Relaxed structures: Fd-3m ZnFe2O4(100) on I-42d AgAlS2(101)

2 cells of ZnFe2O4(100) on 2 of AgAlS2(101), with [011] along [010]; the film is strained by −1.1% and −4.1% in the plane and +3.0% along its normal. The learned potential PET-MAD placed the film on the substrate, for up to three pairs of terminations. DFT then relaxed up to 6 Å on each side of the interface, with the rest of the substrate held and the rest of the film rigid, and the same atoms of each slab alone.

The interface (16 Ag, 16 Al, 44 Fe, 88 O, 32 S and 22 Zn atoms), relaxed in r2SCAN+rVV10:
218
Lattice="5.7075 0 0 0 11.7561 0 0 0 57.6" pbc="T T F"
S 2.004 2.576 7.18
S 4.857 8.454 7.18
Ag 0.199 1.154 7.657
Ag 3.052 7.032 7.657
Ag 0.299 3.887 8.438
Ag 3.152 9.765 8.438
S 4.156 0.287 8.986
S 1.302 6.165 8.986
Al 2.778 2.108 9.198
Al 5.631 7.986 9.198
S 4.008 3.885 9.925
S 1.154 9.763 9.925
Al 2.858 5.718 10.576
Al 0.005 11.596 10.576
S 1.434 1.535 10.962
S 4.288 7.413 10.962
Ag 5.686 3.453 11.799
Ag 2.833 9.331 11.799
S 1.679 5.259 12.434
S 4.532 11.137 12.434
Ag 2.854 1.197 13.058
Ag 0 7.075 13.058
S 4.281 3.135 13.902
S 1.427 9.013 13.902
Al 2.854 4.829 14.305
Al 0 10.707 14.305
S 1.175 0.767 14.929
S 4.029 6.645 14.929
Al 0 2.583 15.553
Al 2.854 8.461 15.553
S 1.427 4.276 15.957
S 4.281 10.154 15.957
Ag 2.854 0.336 16.8
Ag 0 6.214 16.8
S 4.532 2.152 17.424
S 1.679 8.03 17.424
Ag 2.854 3.968 18.048
Ag 0 9.846 18.048
S 1.427 0.028 18.891
S 4.281 5.906 18.891
Al 0 1.722 19.295
Al 2.854 7.6 19.295
S 1.175 3.538 19.919
S 4.029 9.416 19.919
Al 0 5.353 20.543
Al 2.854 11.232 20.543
S 1.298 7.169 20.832
S 4.281 1.178 20.937
Ag 0.207 9.392 21.669
Ag 2.865 3.105 21.814
S 4.505 4.893 22.412
Ag 3.019 6.83 22.584
S 1.986 10.854 22.588
Ag 5.639 0.448 22.969
S 1.077 2.739 23.577
S 4.41 8.63 23.589
S 1.191 6.534 24.274
Al 5.661 4.546 24.396
Al 3.353 10.271 24.702
S 4.014 0.678 24.941
Al 5.632 8.433 25.49
Al 1.709 2.801 25.659
S 3.581 4.211 25.767
S 1.414 10.12 25.904
O 0.705 4.237 26.143
O 4.347 9.597 26.18
Fe 5.569 0.041 26.405
Fe 1.713 5.858 26.353
O 1.12 1.5 26.659
O 0.393 7.334 26.797
Zn 3.948 3.47 27.82
Zn 3.652 9.175 27.834
O 2.163 5.846 28.348
O 5.323 11.688 28.35
Fe 1.162 1.426 28.62
Fe 0.651 7.279 28.665
O 2.285 11.658 28.735
O 2.342 3.006 28.815
O 5.212 5.73 28.791
Fe 0.967 10.32 28.818
O 5.389 2.87 28.855
Fe 0.869 4.454 28.868
O 2.175 8.745 28.866
O 5.233 8.88 28.929
Zn 3.587 5.863 29.799
Zn 3.902 11.72 29.779
O 0.957 1.527 30.706
O 0.89 7.405 30.749
O 0.97 4.279 30.803
O 0.898 10.178 30.79
Fe 2.378 2.879 30.896
Fe 5.229 2.871 30.9
Fe 2.308 8.762 30.894
Fe 5.178 8.776 30.917
O 3.814 1.503 30.986
O 3.784 4.268 30.985
O 3.728 7.392 31.003
O 3.756 10.159 30.998
Zn 0.93 0 31.924
Zn 0.912 5.87 31.934
Fe 3.773 1.423 33.032
O 2.442 2.892 32.958
O 5.105 2.894 32.959
Fe 3.774 4.362 33.035
Fe 3.773 7.301 33.032
O 2.442 8.77 32.958
O 5.105 8.772 32.959
Fe 3.774 10.241 33.035
O 2.442 5.831 33.109
O 5.106 5.833 33.109
O 2.442 11.709 33.109
O 5.106 11.711 33.109
Zn 0.92 2.893 34.169
Zn 0.92 8.771 34.169
O 3.773 1.263 35.087
O 3.774 4.523 35.087
O 3.773 7.141 35.087
O 3.774 10.401 35.087
Fe 2.347 5.833 35.191
Fe 5.2 5.833 35.19
Fe 2.347 11.711 35.191
Fe 5.2 11.711 35.19
O 0.919 1.263 35.293
O 0.921 4.524 35.294
O 0.919 7.141 35.293
O 0.921 10.402 35.294
Zn 3.774 2.893 36.211
Zn 3.774 8.771 36.211
Fe 0.92 1.423 37.349
Fe 0.92 4.362 37.346
O 2.251 5.833 37.272
O 5.296 5.831 37.272
Fe 0.92 7.302 37.349
Fe 0.92 10.24 37.346
O 2.251 11.711 37.272
O 5.296 11.71 37.272
O 2.252 2.894 37.423
O 5.295 2.892 37.423
O 2.252 8.772 37.423
O 5.295 8.77 37.423
Zn 3.774 5.832 38.483
Zn 3.774 11.71 38.483
O 0.921 1.584 39.401
O 0.919 4.202 39.401
O 0.921 7.462 39.401
O 0.919 10.08 39.401
Fe 2.347 2.894 39.504
Fe 5.201 2.894 39.504
Fe 2.347 8.772 39.504
Fe 5.201 8.772 39.504
O 3.775 1.585 39.607
O 3.773 4.202 39.606
O 3.775 7.463 39.607
O 3.773 10.08 39.606
Zn 0.92 5.832 40.525
Zn 0.92 11.71 40.525
O 2.442 2.892 41.585
O 5.105 2.894 41.586
O 2.442 8.77 41.585
O 5.105 8.772 41.586
Fe 3.773 1.423 41.659
Fe 3.774 4.362 41.662
O 2.442 5.831 41.737
O 5.106 5.833 41.737
Fe 3.773 7.301 41.659
Fe 3.774 10.241 41.662
O 2.442 11.709 41.737
O 5.106 11.711 41.737
Zn 0.92 2.893 42.797
Zn 0.92 8.771 42.797
O 3.773 1.263 43.714
O 3.774 4.523 43.714
O 3.773 7.141 43.714
O 3.774 10.401 43.714
Fe 2.347 5.833 43.818
Fe 5.2 5.833 43.818
Fe 2.347 11.711 43.818
Fe 5.2 11.711 43.818
O 0.919 1.263 43.92
O 0.921 4.524 43.921
O 0.919 7.141 43.92
O 0.921 10.402 43.921
Zn 3.852 2.894 44.808
Zn 3.852 8.772 44.808
O 2.218 5.819 45.848
O 5.315 5.829 45.834
O 2.218 11.697 45.848
O 5.315 11.707 45.834
Fe 0.894 1.43 45.935
O 2.243 2.913 45.926
Fe 0.889 4.362 45.924
Fe 0.894 7.308 45.935
O 2.243 8.791 45.926
Fe 0.889 10.24 45.924
O 5.346 2.903 46.053
O 5.346 8.781 46.053
Zn 3.792 5.716 47.02
Zn 3.792 11.594 47.02
Fe 2.498 2.909 47.806
Fe 2.498 8.787 47.806
O 1.027 1.589 47.916
O 1.027 7.468 47.916
O 1.018 4.232 48.038
O 1.018 10.11 48.038
O 3.766 1.494 48.119
O 3.766 7.372 48.119
O 3.84 4.147 48.174
O 3.84 10.025 48.174
Fe 5.291 2.901 48.341
Fe 5.291 8.779 48.341
Zn 1.45 5.86 48.998
Zn 1.45 11.738 48.998
Fe 3.858 1.25 50.068
Fe 3.858 7.128 50.068
O 5.228 2.327 50.155
O 5.228 8.205 50.155
O 2.487 0.302 50.502
O 2.487 6.18 50.502

The strained slab of Fd-3m ZnFe2O4(100) alone (44 Fe, 88 O and 22 Zn atoms), relaxed in r2SCAN+rVV10:
154
Lattice="5.7075 0 0 0 11.7561 0 0 0 38.4" pbc="T T F"
O 3.512 4.402 7.16
O 4.056 10.271 7.162
O 5.062 1.571 7.701
O 2.482 7.455 7.723
Fe 4.009 0.044 7.996
Fe 3.536 5.925 8.004
Zn 3.83 2.986 8.311
Zn 3.727 8.866 8.322
O 2.281 0.047 9.169
Fe 0.647 1.519 9.204
O 5.272 5.923 9.174
Fe 1.191 7.394 9.227
O 2.134 2.895 9.449
O 5.426 8.769 9.464
O 2.311 5.737 9.579
Fe 0.968 10.383 9.64
O 5.236 11.627 9.574
O 5.24 3.082 9.747
Fe 0.874 4.499 9.656
O 2.316 8.989 9.75
Zn 3.955 5.81 10.724
Zn 3.596 11.691 10.723
O 0.92 1.528 11.455
Fe 2.334 2.868 11.527
O 0.93 7.403 11.452
Fe 5.206 8.747 11.548
O 0.934 4.307 11.588
O 0.901 10.186 11.586
Fe 5.227 2.864 11.715
Fe 2.316 8.744 11.709
O 3.746 1.529 11.782
O 3.769 4.239 11.797
O 3.799 7.405 11.774
O 3.775 10.117 11.803
Zn 0.91 0.024 12.706
Zn 0.932 5.904 12.709
O 2.442 2.892 13.735
O 5.105 2.893 13.736
O 2.442 8.77 13.735
O 5.105 8.771 13.736
Fe 3.773 1.423 13.809
Fe 3.774 4.362 13.812
Fe 3.773 7.301 13.809
Fe 3.774 10.24 13.812
O 2.442 5.831 13.886
O 5.106 5.833 13.886
O 2.442 11.709 13.886
O 5.106 11.711 13.886
Zn 0.92 2.893 14.947
Zn 0.92 8.771 14.947
O 3.773 1.263 15.864
O 3.774 4.523 15.864
O 3.773 7.141 15.864
O 3.774 10.401 15.864
Fe 2.347 5.832 15.968
Fe 5.2 5.832 15.967
Fe 2.347 11.711 15.968
Fe 5.2 11.71 15.967
O 0.919 1.262 16.07
O 0.921 4.523 16.07
O 0.919 7.14 16.07
O 0.921 10.401 16.07
Zn 3.774 2.893 16.988
Zn 3.774 8.771 16.988
O 2.251 5.832 18.049
O 5.296 5.831 18.049
O 2.251 11.711 18.049
O 5.296 11.709 18.049
Fe 0.92 1.423 18.126
Fe 0.92 4.362 18.123
Fe 0.92 7.301 18.126
Fe 0.92 10.24 18.123
O 2.252 2.894 18.2
O 5.295 2.892 18.2
O 2.252 8.772 18.2
O 5.295 8.77 18.2
Zn 3.774 5.832 19.26
Zn 3.774 11.71 19.26
O 0.921 1.584 20.178
O 0.919 4.202 20.178
O 0.921 7.462 20.178
O 0.919 10.08 20.178
Fe 2.347 2.893 20.281
Fe 5.201 2.893 20.281
Fe 2.347 8.771 20.281
Fe 5.201 8.771 20.281
O 3.775 1.584 20.384
O 3.773 4.201 20.384
O 3.775 7.462 20.384
O 3.773 10.079 20.384
Zn 0.92 5.832 21.302
Zn 0.92 11.71 21.302
Fe 3.773 1.423 22.436
O 2.442 2.892 22.362
O 5.105 2.893 22.363
Fe 3.774 4.362 22.439
Fe 3.773 7.301 22.436
O 2.442 8.77 22.362
O 5.105 8.771 22.363
Fe 3.774 10.24 22.439
O 2.442 5.831 22.514
O 5.106 5.833 22.514
O 2.442 11.709 22.514
O 5.106 11.711 22.514
Zn 0.92 2.893 23.574
Zn 0.92 8.771 23.574
O 3.773 1.263 24.491
O 3.774 4.523 24.491
O 3.773 7.141 24.491
O 3.774 10.401 24.491
Fe 2.347 5.832 24.595
Fe 5.2 5.832 24.595
Fe 2.347 11.711 24.595
Fe 5.2 11.71 24.595
O 0.919 1.262 24.697
O 0.921 4.523 24.698
O 0.919 7.14 24.697
O 0.921 10.401 24.698
Zn 3.852 2.893 25.585
Zn 3.852 8.771 25.585
O 2.218 5.819 26.625
O 5.315 5.829 26.611
O 2.218 11.697 26.625
O 5.315 11.707 26.611
Fe 0.894 1.429 26.712
O 2.243 2.913 26.703
Fe 0.889 4.361 26.701
Fe 0.894 7.307 26.712
O 2.243 8.791 26.703
Fe 0.889 10.239 26.701
O 5.346 2.903 26.83
O 5.346 8.781 26.83
Zn 3.792 5.715 27.797
Zn 3.792 11.593 27.797
Fe 2.498 2.909 28.583
Fe 2.498 8.787 28.583
O 1.027 1.589 28.693
O 1.027 7.467 28.693
O 1.018 4.231 28.815
O 1.018 10.11 28.815
O 3.766 1.494 28.896
O 3.766 7.372 28.896
O 3.84 4.147 28.951
O 3.84 10.025 28.951
Fe 5.291 2.9 29.118
Fe 5.291 8.778 29.118
Zn 1.45 5.86 29.774
Zn 1.45 11.738 29.774
Fe 3.858 1.25 30.845
Fe 3.858 7.128 30.845
O 5.228 2.326 30.932
O 5.228 8.204 30.932
O 2.487 0.301 31.279
O 2.487 6.18 31.279

The interface (16 Ag, 16 Al, 44 Fe, 88 O, 32 S and 22 Zn atoms), relaxed in r2SCAN+rVV10:
218
Lattice="5.7075 0 0 0 11.7561 0 0 0 57.6" pbc="T T F"
S 2.004 2.576 7.283
S 4.857 8.454 7.283
Ag 0.199 1.154 7.76
Ag 3.052 7.032 7.76
Ag 0.299 3.887 8.541
Ag 3.152 9.765 8.541
S 4.156 0.287 9.088
S 1.302 6.165 9.088
Al 2.778 2.108 9.301
Al 5.631 7.986 9.301
S 4.008 3.885 10.027
S 1.154 9.763 10.027
Al 2.858 5.718 10.678
Al 0.005 11.596 10.678
S 1.434 1.535 11.065
S 4.288 7.413 11.065
Ag 5.686 3.453 11.902
Ag 2.833 9.331 11.902
S 1.679 5.259 12.537
S 4.532 11.137 12.537
Ag 2.854 1.197 13.161
Ag 0 7.075 13.161
S 4.281 3.135 14.004
S 1.427 9.013 14.004
Al 2.854 4.829 14.408
Al 0 10.707 14.408
S 1.175 0.767 15.032
S 4.029 6.645 15.032
Al 0 2.583 15.655
Al 2.854 8.461 15.655
S 1.427 4.276 16.059
S 4.281 10.154 16.059
Ag 2.854 0.336 16.903
Ag 0 6.214 16.903
S 4.532 2.152 17.526
S 1.679 8.03 17.526
Ag 2.854 3.968 18.15
Ag 0 9.846 18.15
S 1.427 0.028 18.994
S 4.281 5.906 18.994
Al 0 1.722 19.398
Al 2.854 7.6 19.398
S 1.175 3.538 20.021
S 4.029 9.416 20.021
Al 0 5.353 20.645
Al 2.854 11.232 20.645
S 4.282 1.167 21.042
S 1.428 7.042 21.015
Ag 3.207 3.391 21.629
Ag 0.165 9.064 21.766
S 1.693 10.858 22.551
S 4.736 5.044 22.692
Ag 0.026 0.905 23.119
Ag 2.692 6.416 23.092
S 1.447 2.94 23.456
S 4.163 8.53 23.553
Al 3.073 10.334 24.257
Al 0.352 4.435 24.745
S 3.994 0.625 24.906
S 1.086 6.628 25.086
Al 2.481 2.496 25.341
Al 4.905 7.911 25.541
O 2.474 9.933 25.858
S 4.263 3.838 26.05
O 1.501 3.965 26.18
O 1.617 1.402 26.447
S 5.454 9.841 26.491
Fe 2.63 5.553 26.574
O 3.928 6.976 26.64
Fe 2.575 11.605 26.648
Zn 1.557 8.904 27.523
Zn 1.322 2.757 27.799
O 2.781 5.498 28.494
O 2.963 11.457 28.501
Fe 4.329 7.022 28.606
O 5.502 5.542 28.657
Fe 4.505 9.965 28.674
Fe 4.27 4.144 28.753
O 2.975 8.588 28.755
O 5.583 11.527 28.836
Fe 4.291 1.089 28.944
O 2.936 2.612 28.884
O 5.528 2.625 28.909
O 5.699 8.374 28.935
Zn 1.344 5.609 29.818
Zn 1.484 11.464 29.881
O 4.203 7.117 30.712
O 4.275 9.862 30.738
O 4.233 4.027 30.784
Fe 2.826 8.508 30.815
O 4.221 1.257 30.865
Fe 2.797 2.681 30.899
Fe 5.663 8.474 30.911
O 1.393 1.286 31.024
Fe 5.65 2.659 30.962
O 1.377 4.033 31.012
O 1.41 7.129 31.029
O 1.422 9.885 31.011
Zn 4.258 5.614 31.932
Zn 4.268 11.379 31.948
O 0.079 2.64 32.974
O 2.741 2.638 32.974
Fe 1.41 4.109 33.048
O 0.079 8.518 32.974
O 2.741 8.516 32.974
Fe 1.41 9.987 33.048
Fe 1.41 1.17 33.051
O 0.078 5.579 33.125
O 2.742 5.577 33.125
Fe 1.41 7.048 33.051
O 0.078 11.457 33.125
O 2.742 11.455 33.125
Zn 4.264 2.639 34.185
Zn 4.264 8.517 34.185
O 1.411 1.009 35.103
O 1.41 4.269 35.103
O 1.411 6.887 35.103
O 1.41 10.147 35.103
Fe 2.837 5.577 35.206
Fe 5.691 5.577 35.206
Fe 2.837 11.456 35.206
Fe 5.691 11.455 35.206
O 4.265 1.008 35.309
O 4.263 4.269 35.309
O 4.265 6.886 35.309
O 4.263 10.147 35.309
Zn 1.41 2.639 36.227
Zn 1.41 8.517 36.227
O 2.933 5.579 37.287
O 5.595 5.577 37.288
O 2.933 11.457 37.287
O 5.595 11.455 37.288
Fe 4.264 1.17 37.361
O 2.932 2.64 37.439
O 5.596 2.638 37.439
Fe 4.264 4.109 37.364
Fe 4.264 7.048 37.361
O 2.932 8.518 37.439
O 5.596 8.516 37.439
Fe 4.264 9.987 37.364
Zn 1.41 5.578 38.499
Zn 1.41 11.456 38.499
O 4.263 1.33 39.416
O 4.265 3.948 39.416
O 4.263 7.208 39.416
O 4.265 9.826 39.416
Fe 2.837 2.638 39.52
Fe 5.691 2.638 39.52
Fe 2.837 8.516 39.52
Fe 5.691 8.517 39.52
O 1.409 1.33 39.622
O 1.411 3.947 39.623
O 1.409 7.208 39.622
O 1.411 9.826 39.623
Zn 4.264 5.578 40.54
Zn 4.264 11.456 40.54
O 0.079 2.64 41.601
O 2.741 2.638 41.601
O 0.079 8.518 41.601
O 2.741 8.516 41.601
Fe 1.41 1.17 41.678
Fe 1.41 4.109 41.675
Fe 1.41 7.048 41.678
Fe 1.41 9.987 41.675
O 0.078 5.579 41.752
O 2.742 5.577 41.752
O 0.078 11.457 41.752
O 2.742 11.455 41.752
Zn 4.264 2.639 42.812
Zn 4.264 8.517 42.812
O 1.411 1.009 43.73
O 1.41 4.269 43.73
O 1.411 6.887 43.73
O 1.41 10.147 43.73
Fe 2.837 5.577 43.833
Fe 5.691 5.577 43.834
Fe 2.837 11.456 43.833
Fe 5.691 11.455 43.834
O 4.265 1.008 43.936
O 4.263 4.269 43.936
O 4.265 6.886 43.936
O 4.263 10.147 43.936
Zn 1.431 2.636 44.808
Zn 1.431 8.514 44.808
Fe 4.278 4.109 45.934
O 2.948 5.573 45.857
O 5.577 5.584 45.854
Fe 4.278 9.987 45.934
O 2.948 11.451 45.857
O 5.577 11.462 45.854
Fe 4.242 1.152 45.958
O 2.959 2.645 46.023
O 5.58 2.606 45.98
Fe 4.242 7.03 45.958
O 2.959 8.523 46.023
O 5.58 8.484 45.98
Zn 1.406 5.659 47.053
Zn 1.406 11.537 47.053
Fe 0.042 2.583 47.923
O 4.323 3.929 47.905
Fe 0.042 8.461 47.923
O 4.323 9.808 47.905
O 4.268 1.318 48.027
Fe 2.837 2.7 48.022
O 4.268 7.197 48.027
Fe 2.837 8.578 48.022
O 1.477 1.397 48.183
O 1.358 3.994 48.207
O 1.477 7.275 48.183
O 1.358 9.872 48.207
Zn 4.312 5.501 49.257
Zn 4.312 11.379 49.257
Fe 1.48 4.969 50.01
Fe 1.48 10.847 50.01
O 3.09 4.437 50.271
O 3.09 10.315 50.271
O 0.052 5.806 50.386
O 0.052 11.684 50.386

The strained slab of Fd-3m ZnFe2O4(100) alone (44 Fe, 88 O and 22 Zn atoms), relaxed in r2SCAN+rVV10:
154
Lattice="5.7075 0 0 0 11.7561 0 0 0 38.4" pbc="T T F"
O 1.272 1.219 7.245
O 1.686 4.209 7.222
O 1.108 9.868 7.21
O 2.783 7.143 7.793
Fe 1.347 11.419 7.957
Fe 1.625 5.705 8.065
Zn 1.444 2.717 8.322
Zn 1.504 8.529 8.402
O 5.631 5.691 9.238
Fe 4.042 7.083 9.275
O 2.917 11.493 9.295
O 5.651 11.508 9.411
O 5.518 8.494 9.537
Fe 4.28 1.146 9.599
O 2.982 2.662 9.637
O 5.587 2.691 9.627
Fe 4.306 10.055 9.649
Fe 4.319 4.184 9.671
O 2.899 5.469 9.671
O 2.917 8.711 9.794
Zn 1.477 11.437 10.735
Zn 1.261 5.578 10.774
O 4.261 7.157 11.54
O 4.262 1.257 11.576
O 4.304 4.036 11.618
Fe 5.691 8.479 11.632
O 4.325 9.956 11.596
Fe 5.697 2.607 11.715
Fe 2.838 2.662 11.66
Fe 2.882 8.501 11.745
O 1.428 1.267 11.827
O 1.393 3.996 11.848
O 1.408 7.155 11.84
O 1.42 9.874 11.844
Zn 4.249 5.637 12.759
Zn 4.26 11.476 12.789
O 0.071 2.641 13.792
O 2.734 2.639 13.793
O 0.071 8.519 13.792
O 2.734 8.518 13.793
Fe 1.403 1.171 13.869
Fe 1.402 4.11 13.866
O 0.071 5.58 13.943
O 2.735 5.578 13.943
Fe 1.403 7.049 13.869
Fe 1.402 9.988 13.866
O 0.071 11.459 13.943
O 2.735 11.457 13.943
Zn 4.256 2.64 15.004
Zn 4.256 8.518 15.004
O 1.403 1.01 15.921
O 1.402 4.27 15.921
O 1.403 6.888 15.921
O 1.402 10.148 15.921
Fe 2.829 5.579 16.024
Fe 5.683 5.579 16.025
Fe 2.829 11.457 16.024
Fe 5.683 11.457 16.025
O 4.258 1.01 16.128
O 4.255 4.271 16.127
O 4.258 6.888 16.128
O 4.255 10.149 16.127
Zn 1.403 2.64 17.045
Zn 1.403 8.518 17.045
O 2.925 5.58 18.106
O 5.587 5.579 18.106
O 2.925 11.458 18.106
O 5.587 11.457 18.106
Fe 4.256 1.171 18.18
Fe 4.256 4.11 18.183
Fe 4.256 7.049 18.18
Fe 4.256 9.988 18.183
O 2.925 2.641 18.257
O 5.588 2.639 18.257
O 2.925 8.52 18.257
O 5.588 8.517 18.257
Zn 1.403 5.579 19.317
Zn 1.403 11.457 19.317
O 4.256 1.331 20.235
O 4.257 3.949 20.235
O 4.256 7.209 20.235
O 4.257 9.827 20.235
Fe 2.83 2.639 20.338
Fe 5.683 2.64 20.338
Fe 2.83 8.518 20.338
Fe 5.683 8.518 20.338
O 1.402 1.332 20.441
O 1.404 3.949 20.441
O 1.402 7.21 20.441
O 1.404 9.827 20.441
Zn 4.256 5.58 21.359
Zn 4.256 11.457 21.359
O 0.071 2.641 22.419
O 2.734 2.639 22.42
O 0.071 8.519 22.419
O 2.734 8.518 22.42
Fe 1.403 1.171 22.496
Fe 1.402 4.11 22.493
Fe 1.403 7.049 22.496
Fe 1.402 9.988 22.493
O 0.071 5.58 22.571
O 2.735 5.578 22.571
O 0.071 11.459 22.571
O 2.735 11.457 22.571
Zn 4.256 2.64 23.631
Zn 4.256 8.518 23.631
O 1.403 1.01 24.548
O 1.402 4.27 24.548
O 1.403 6.888 24.548
O 1.402 10.148 24.548
Fe 2.829 5.579 24.652
Fe 5.683 5.579 24.652
Fe 2.829 11.457 24.652
Fe 5.683 11.457 24.652
O 4.258 1.01 24.755
O 4.255 4.271 24.754
O 4.258 6.888 24.755
O 4.255 10.149 24.754
Zn 1.423 2.638 25.626
Zn 1.423 8.516 25.626
O 2.94 5.575 26.676
O 5.57 5.585 26.672
O 2.94 11.453 26.676
O 5.57 11.464 26.672
Fe 4.234 1.153 26.776
O 2.951 2.646 26.841
O 5.573 2.607 26.799
Fe 4.27 4.11 26.752
Fe 4.234 7.031 26.776
O 2.951 8.524 26.841
O 5.573 8.486 26.799
Fe 4.27 9.988 26.752
Zn 1.398 5.66 27.871
Zn 1.398 11.538 27.871
Fe 0.034 2.584 28.741
O 4.316 3.931 28.723
Fe 0.034 8.463 28.741
O 4.316 9.809 28.723
O 4.26 1.32 28.846
Fe 2.83 2.701 28.84
O 4.26 7.198 28.846
Fe 2.83 8.579 28.84
O 1.469 1.398 29.001
O 1.35 3.995 29.025
O 1.469 7.276 29.001
O 1.35 9.873 29.025
Zn 4.304 5.502 30.075
Zn 4.304 11.38 30.075
Fe 1.472 4.97 30.828
Fe 1.472 10.848 30.828
O 3.082 4.438 31.089
O 3.082 10.316 31.089
O 0.044 5.807 31.204
O 0.044 11.685 31.204

The interface (16 Ag, 16 Al, 44 Fe, 88 O, 32 S and 22 Zn atoms), relaxed in r2SCAN+rVV10:
218
Lattice="5.7075 0 0 0 11.7561 0 0 0 57.6" pbc="T T F"
S 4.214 0.353 6.896
S 1.361 6.231 6.896
S 4.085 3.973 7.698
S 1.231 9.851 7.698
Al 3.216 1.971 7.912
Al 0.363 7.849 7.912
Al 2.831 5.673 8.447
Al 5.684 11.551 8.447
S 1.316 1.601 8.968
S 4.169 7.479 8.968
Ag 5.572 3.585 9.708
Ag 2.718 9.463 9.708
S 1.691 5.254 10.376
S 4.545 11.132 10.376
Ag 2.859 1.194 10.956
Ag 0.005 7.072 10.956
S 4.281 3.135 11.845
S 1.427 9.013 11.845
Al 2.854 4.829 12.249
Al 0 10.707 12.249
S 1.175 0.767 12.873
S 4.029 6.645 12.873
Al 0 2.583 13.497
Al 2.854 8.461 13.497
S 1.427 4.276 13.9
S 4.281 10.154 13.9
Ag 2.854 0.336 14.744
Ag 0 6.214 14.744
S 4.532 2.152 15.368
S 1.679 8.03 15.368
Ag 2.854 3.968 15.992
Ag 0 9.846 15.992
S 1.427 0.028 16.835
S 4.281 5.906 16.835
Al 0 1.722 17.239
Al 2.854 7.6 17.239
S 1.175 3.538 17.863
S 4.029 9.416 17.863
Al 0 5.353 18.486
Al 2.854 11.232 18.486
S 4.281 1.169 18.89
S 1.427 7.047 18.89
Ag 2.854 3.107 19.734
Ag 0 8.985 19.734
S 4.532 4.923 20.358
S 1.679 10.801 20.358
Ag 5.612 0.778 21.032
Ag 2.648 6.579 21.1
S 4.176 8.547 21.704
S 1.426 2.706 21.82
Al 5.673 4.383 22.215
Al 2.842 10.292 22.2
S 4.054 0.277 22.973
S 1.012 6.218 23.036
Al 2.851 2.11 23.475
Al 5.494 8.106 23.471
S 1.232 9.806 23.686
S 4.296 3.79 23.88
Ag 3.039 5.857 24.467
Ag 0.192 11.723 24.966
S 4.121 7.964 25.239
S 1.858 1.769 25.484
Ag 0.802 3.995 25.472
Ag 2.483 9.916 25.857
O 4.231 11.291 26.49
O 5.363 5.382 26.733
Fe 5.489 7.184 26.917
O 1.208 8.376 26.923
Fe 3.645 1.228 26.968
O 4.828 2.65 27.002
Zn 3.993 4.345 27.647
Zn 4.401 10.314 28.079
Fe 0.655 2.759 28.195
O 2.188 4.019 28.225
O 2.947 0.91 28.677
Fe 1.554 8.41 28.782
O 0.206 1.101 28.935
O 2.664 6.831 28.88
O 5.662 7.056 28.865
Fe 1.265 5.565 29.002
O 2.821 9.905 29.089
O 0.217 10.001 29.12
O 5.445 4.109 29.183
Fe 1.507 11.54 29.184
Zn 4.311 1.057 30.105
Zn 4.161 6.893 30.109
O 1.389 5.37 30.944
O 1.448 8.508 30.993
O 1.366 2.69 31.065
Fe 5.62 3.938 31.083
Fe 0.027 9.828 31.136
Fe 2.859 9.833 31.147
O 1.485 11.289 31.084
O 4.171 2.601 31.261
Fe 2.715 3.955 31.287
O 4.179 5.334 31.291
O 4.289 8.481 31.266
O 4.307 11.227 31.257
Zn 1.409 1.126 32.195
Zn 1.407 6.941 32.158
O 2.933 3.982 33.224
O 5.595 3.983 33.224
O 2.933 9.86 33.224
O 5.595 9.862 33.224
Fe 4.264 2.513 33.298
Fe 4.264 5.452 33.301
Fe 4.264 8.391 33.298
Fe 4.264 11.33 33.301
O 2.932 1.042 33.375
O 5.596 1.045 33.375
O 2.932 6.921 33.375
O 5.596 6.923 33.375
Zn 1.41 3.983 34.435
Zn 1.41 9.861 34.435
O 4.263 2.353 35.353
O 4.265 5.613 35.353
O 4.263 8.231 35.353
O 4.265 11.491 35.353
Fe 2.837 1.044 35.456
Fe 5.691 1.044 35.456
Fe 2.837 6.923 35.456
Fe 5.691 6.922 35.456
O 1.409 2.352 35.559
O 1.411 5.613 35.559
O 1.409 8.23 35.559
O 1.411 11.491 35.559
Zn 4.264 3.983 36.477
Zn 4.264 9.861 36.477
O 0.079 1.043 37.537
O 2.741 1.044 37.538
O 0.079 6.921 37.537
O 2.741 6.923 37.538
Fe 1.41 2.513 37.614
Fe 1.41 5.452 37.611
Fe 1.41 8.391 37.614
Fe 1.41 11.33 37.611
O 0.078 3.982 37.689
O 2.742 3.984 37.689
O 0.078 9.86 37.689
O 2.742 9.862 37.689
Zn 4.264 1.044 38.749
Zn 4.264 6.922 38.749
O 1.411 2.674 39.666
O 1.41 5.292 39.666
O 1.411 8.552 39.666
O 1.41 11.17 39.666
Fe 2.837 3.983 39.77
Fe 5.691 3.983 39.77
Fe 2.837 9.861 39.77
Fe 5.691 9.862 39.77
O 4.265 2.674 39.873
O 4.263 5.291 39.872
O 4.265 8.552 39.873
O 4.263 11.169 39.872
Zn 1.41 1.044 40.791
Zn 1.41 6.922 40.791
Fe 4.264 2.513 41.925
O 2.933 3.982 41.851
O 5.595 3.983 41.852
Fe 4.264 5.452 41.928
Fe 4.264 8.391 41.925
O 2.933 9.86 41.851
O 5.595 9.862 41.852
Fe 4.264 11.33 41.928
O 2.932 1.042 42.002
O 5.596 1.045 42.002
O 2.932 6.921 42.002
O 5.596 6.923 42.002
Zn 1.41 3.983 43.062
Zn 1.41 9.861 43.062
O 4.263 2.353 43.98
O 4.265 5.613 43.98
O 4.263 8.231 43.98
O 4.265 11.491 43.98
Fe 2.837 1.044 44.084
Fe 5.691 1.044 44.083
Fe 2.837 6.923 44.084
Fe 5.691 6.922 44.083
O 1.409 2.352 44.186
O 1.411 5.613 44.187
O 1.409 8.23 44.186
O 1.411 11.491 44.187
Zn 4.342 3.983 45.074
Zn 4.342 9.861 45.074
O 0.098 1.04 46.1
O 2.709 1.031 46.114
O 0.098 6.919 46.1
O 2.709 6.909 46.114
Fe 1.384 2.519 46.2
O 2.734 4.003 46.192
Fe 1.379 5.451 46.19
Fe 1.384 8.397 46.2
O 2.734 9.881 46.192
Fe 1.379 11.329 46.19
O 0.129 3.993 46.319
O 0.129 9.871 46.319
Zn 4.282 0.927 47.286
Zn 4.282 6.805 47.286
Fe 2.988 3.999 48.072
Fe 2.988 9.877 48.072
O 1.517 2.679 48.182
O 1.517 8.557 48.182
O 1.508 5.322 48.303
O 1.508 11.2 48.303
O 4.256 2.584 48.385
O 4.331 5.237 48.44
O 4.256 8.462 48.385
O 4.331 11.115 48.44
Fe 0.074 3.99 48.607
Fe 0.074 9.868 48.607
Zn 1.94 1.072 49.263
Zn 1.94 6.95 49.263
Fe 4.349 2.34 50.334
Fe 4.349 8.218 50.334
O 0.011 3.416 50.42
O 0.011 9.294 50.42
O 2.978 1.392 50.768
O 2.978 7.27 50.768
